Relaxed structures: Pt(111) on LaAlO3(10−14) (rhombohedral perovskite structure)

The metal film is strained to fit the substrate, and the learned potential PET-MAD placed it. DFT then relaxed the substrate's upper half and the film's two nearest planes, with the rest of the film rigid.

The strained film alone (48 Pt atoms), relaxed in r2SCAN+rVV10:
48
Lattice="-3.0925 4.3695 0 -12.3478 -8.7391 0 0 0 29.8761" pbc="T T F"
Pt -11.102 -7.056 17.595
Pt -12.631 -4.861 17.595
Pt -9.804 -4.501 17.593
Pt -6.977 -4.12 17.597
Pt -11.35 -2.317 17.592
Pt -8.518 -1.932 17.588
Pt -5.69 -1.574 17.594
Pt -2.861 -1.219 17.591
Pt -7.224 0.616 17.595
Pt -4.393 0.975 17.586
Pt -1.582 1.329 17.589
Pt -3.115 3.52 17.588
Pt -12.654 -6.514 19.846
Pt -9.822 -6.15 19.844
Pt -14.198 -4.33 19.847
Pt -11.366 -3.963 19.846
Pt -8.539 -3.596 19.843
Pt -5.706 -3.232 19.845
Pt -10.084 -1.411 19.842
Pt -7.252 -1.046 19.847
Pt -4.419 -0.683 19.844
Pt -1.588 -0.325 19.845
Pt -5.962 1.502 19.847
Pt -3.131 1.861 19.837
Pt -12.643 -8.144 22.057
Pt -14.19 -5.959 22.057
Pt -11.358 -5.595 22.057
Pt -8.527 -5.231 22.057
Pt -12.905 -3.41 22.057
Pt -10.074 -3.046 22.057
Pt -7.243 -2.682 22.057
Pt -4.411 -2.318 22.057
Pt -8.789 -0.497 22.057
Pt -5.958 -0.133 22.057
Pt -3.127 0.231 22.057
Pt -4.673 2.416 22.057
Pt -11.271 -7.173 24.323
Pt -12.818 -4.988 24.323
Pt -9.987 -4.624 24.323
Pt -7.155 -4.26 24.323
Pt -11.533 -2.439 24.323
Pt -8.702 -2.075 24.323
Pt -5.871 -1.711 24.323
Pt -3.039 -1.347 24.323
Pt -7.417 0.474 24.323
Pt -4.586 0.838 24.323
Pt -1.755 1.202 24.323
Pt -3.301 3.387 24.323

The substrate's slab alone (16 Al, 16 La and 48 O atoms), relaxed in r2SCAN+rVV10:
80
Lattice="-3.0925 4.3695 0 -12.3478 -8.7391 0 0 0 29.8761" pbc="T T F"
O -13.299 -7.357 5.5
O -11.366 -3.542 5.5
O -7.125 -2.988 5.5
O -5.192 0.827 5.5
La -12.354 -5.456 6.442
La -9.259 -3.283 6.442
La -6.18 -1.087 6.442
La -3.085 1.086 6.442
O -7.738 -5.425 6.476
O -13.868 -3.309 6.476
O -1.564 -1.055 6.476
O -7.694 1.06 6.476
Al -12.465 -8.553 6.59
Al -6.291 -4.184 6.59
Al -12.217 -2.357 6.59
Al -6.043 2.012 6.59
O -10.119 -5.405 7.612
O -8.467 -1.191 7.612
O -3.945 -1.035 7.612
O -2.293 3.178 7.612
O -12.986 -7.72 8.087
O -6.812 -3.35 8.087
O -11.604 -3.126 8.087
O -5.43 1.244 8.087
Al -13.883 -6.54 9.183
La -7.704 -5.452 9.212
O -12.399 -5.365 9.175
Al -10.79 -4.365 9.183
O -9.189 -3.355 9.175
La -13.882 -3.268 9.212
Al -7.709 -2.17 9.183
La -1.53 -1.082 9.212
O -6.225 -0.996 9.175
Al -4.616 0.005 9.183
O -3.015 1.014 9.175
La -7.708 1.101 9.212
O -10.058 -5.57 10.459
O -3.884 -1.201 10.459
O -8.604 -1.079 10.459
O -2.43 3.291 10.459
O -13.058 -7.511 10.608
O -11.431 -3.263 10.608
O -6.884 -3.141 10.608
O -5.257 1.106 10.608
Al -12.327 -8.717 11.883
La -12.328 -5.445 11.854
O -7.754 -5.357 11.891
Al -6.154 -4.348 11.883
O -13.81 -3.347 11.891
La -9.239 -3.262 11.854
Al -12.326 -2.173 11.883
La -6.154 -1.075 11.854
O -1.58 -0.988 11.891
O -7.636 1.023 11.891
La -3.065 1.108 11.854
Al -6.152 2.197 11.883
O -10.131 -5.362 12.978
O -8.431 -1.217 12.978
O -3.957 -0.992 12.978
O -2.257 3.152 12.978
O -12.998 -7.678 13.454
O -6.824 -3.308 13.454
O -11.569 -3.151 13.454
O -5.395 1.218 13.454
Al -13.993 -6.356 14.474
Al -10.653 -4.53 14.474
Al -7.82 -1.987 14.474
Al -4.479 -0.16 14.474
O -12.342 -5.404 14.587
La -7.685 -5.43 14.624
La -13.856 -3.258 14.623
O -9.206 -3.288 14.587
La -1.511 -1.061 14.624
O -6.168 -1.034 14.587
La -7.682 1.111 14.623
O -3.032 1.081 14.587
O -9.819 -5.725 15.565
O -14.843 -5.172 15.565
O -3.645 -1.356 15.565
O -8.67 -0.802 15.565

The strained film alone (48 Pt atoms), relaxed in r2SCAN+rVV10:
48
Lattice="-3.0925 4.3695 0 -12.3478 -8.7391 0 0 0 29.8761" pbc="T T F"
Pt -11.139 -6.767 17.826
Pt -12.685 -4.582 17.826
Pt -9.854 -4.218 17.826
Pt -7.023 -3.853 17.826
Pt -11.401 -2.033 17.826
Pt -8.569 -1.669 17.826
Pt -5.738 -1.305 17.826
Pt -2.907 -0.941 17.826
Pt -7.285 0.88 17.826
Pt -4.453 1.244 17.826
Pt -1.622 1.608 17.826
Pt -3.169 3.793 17.826
Pt -12.676 -6.214 20.076
Pt -9.845 -5.85 20.076
Pt -14.223 -4.029 20.076
Pt -11.392 -3.665 20.076
Pt -8.561 -3.301 20.076
Pt -5.729 -2.937 20.076
Pt -10.107 -1.116 20.076
Pt -7.276 -0.752 20.076
Pt -4.445 -0.388 20.076
Pt -1.613 -0.024 20.076
Pt -5.991 1.797 20.076
Pt -3.16 2.161 20.076
Pt -12.635 -7.823 22.29
Pt -14.181 -5.638 22.29
Pt -11.35 -5.274 22.29
Pt -8.519 -4.91 22.29
Pt -12.896 -3.09 22.29
Pt -10.065 -2.725 22.29
Pt -7.234 -2.361 22.29
Pt -4.403 -1.997 22.29
Pt -8.78 -0.177 22.29
Pt -5.949 0.187 22.29
Pt -3.118 0.552 22.29
Pt -4.664 2.736 22.29
Pt -11.263 -6.852 24.556
Pt -12.809 -4.668 24.556
Pt -9.978 -4.303 24.556
Pt -7.147 -3.939 24.556
Pt -11.524 -2.119 24.556
Pt -8.693 -1.755 24.556
Pt -5.862 -1.39 24.556
Pt -3.031 -1.026 24.556
Pt -7.408 0.794 24.556
Pt -4.577 1.158 24.556
Pt -1.746 1.523 24.556
Pt -3.292 3.707 24.556
